Relaxed surfaces of KNbTe2 (R3m)

Miller indices refer to the conventional cell with roughly a = 3.9 Å, c = 26.1 Å. A slab's termination, or an adsorbate's site, needn't be the most stable one. Unless it was free, the lattice is the bulk crystal's, which may come from another functional.

A (0001) slab (4 K, 4 Nb and 8 Te atoms), relaxed in r2SCAN+rVV10 with the first 10 atoms held:
16
Lattice="3.8513 0 0 0 6.6706 0 0 0 32.9205" pbc="T T F"
Nb 0 0 12.127
Nb 1.926 3.335 12.127
Te 1.926 1.112 13.868
Te 0 4.447 13.868
K 0 2.224 16.46
K 1.926 5.559 16.46
Te 0 0 19.065
Te 1.926 3.335 19.065
Nb 0 2.224 20.807
Nb 1.926 5.559 20.807
K 0 0.013 7.945
Te 1.926 1.133 10.401
Te 0 4.423 10.38
Te 0 6.643 22.531
Te 1.926 3.362 22.552
K 1.926 1.102 24.951

A (11-20) slab (7 K, 7 Nb and 14 Te atoms), relaxed in r2SCAN+rVV10:
28
Lattice="6.6706 0 0 2.2235 8.6803 0 0 0 27.1138" pbc="T T F"
K 0.295 0.545 6.916
Te 4.26 2.594 7.603
Te 4.187 6.216 7.792
Nb 5.699 4.348 9.263
K 3.415 0.015 9.491
Nb 3.064 4.323 9.608
Te 1.059 2.45 9.677
Te 7.741 6.186 9.736
Te 4.58 2.626 11.518
K 2.41 8.586 11.513
Te 4.604 5.921 11.561
Nb 6.977 4.269 11.784
Te 1.344 2.376 13.557
Nb 3.465 4.249 13.557
Te 8.049 6.124 13.557
K 5.796 8.566 13.557
Nb 6.977 4.269 15.33
Te 4.58 2.626 15.596
Te 4.604 5.921 15.553
K 2.41 8.586 15.601
Te 1.059 2.45 17.437
Te 7.741 6.186 17.378
Nb 3.064 4.323 17.505
K 3.415 0.015 17.623
Nb 5.699 4.348 17.85
Te 4.187 6.216 19.322
Te 4.26 2.594 19.511
K 0.295 0.545 20.198

A (0001) slab (2 K, 2 Nb and 4 Te atoms), relaxed in r2SCAN+rVV10 with the first 3 atoms held:
8
Lattice="3.8513 0 0 -1.9256 3.3353 0 0 0 30.3287" pbc="T T F"
Nb 0 0 12.127
Te 1.926 1.112 13.868
K 0 2.224 16.46
K 0 0 7.778
Te 1.926 1.112 10.381
Te 0 0 19.058
Nb 0 2.224 20.812
Te 0 0 22.552

A (01-12) slab (5 K, 5 Nb and 10 Te atoms), relaxed in r2SCAN+rVV10 with the first 7 atoms held:
20
Lattice="3.8513 0 0 0 8.9605 0 0 0 29.9933" pbc="T T F"
Nb 0 2.551 12.52
Te 0 0.312 14.242
K 1.926 6.473 14.673
Te 0 3.686 15.106
Nb 1.926 1.724 15.751
Te 1.926 8.445 17.473
K 0 5.645 17.904
K 1.926 8.018 7.579
Te 0 1.873 7.856
Te 0 5.31 8.553
Nb 1.926 3.344 9.314
Te 1.926 1.132 11.026
K 0 7.317 11.247
Te 1.926 4.519 11.876
Te 1.926 3.082 18.258
Nb 0 1.111 18.67
Nb 1.926 8.577 20.358
Te 0 6.607 21.03
Te 0 1.292 21.489
K 1.926 4.006 21.633

A (10-14) slab (5 K, 5 Nb and 10 Te atoms), relaxed in r2SCAN+rVV10 with the first 7 atoms held:
20
Lattice="3.8513 0 0 0 9.7531 0 0 0 29.217" pbc="T T F"
Te 1.926 1.807 12.337
Nb 0 3.865 12.532
Te 0 6.428 13.717
K 0 9.749 14.514
Te 0 3.328 15.305
Nb 1.926 5.385 15.5
Te 1.926 7.949 16.685
Te 0 3.308 7.767
K 0 6.616 8.207
Te 0 0.184 9.355
Nb 1.926 2.304 9.56
Te 1.926 4.884 10.705
K 1.926 8.186 11.497
K 1.926 1.495 17.33
Te 1.926 4.552 18.237
Nb 0 6.569 18.193
Nb 1.926 8.251 19.613
Te 0 0.556 19.839
K 0 3.572 20.941
Te 0 6.815 21.031
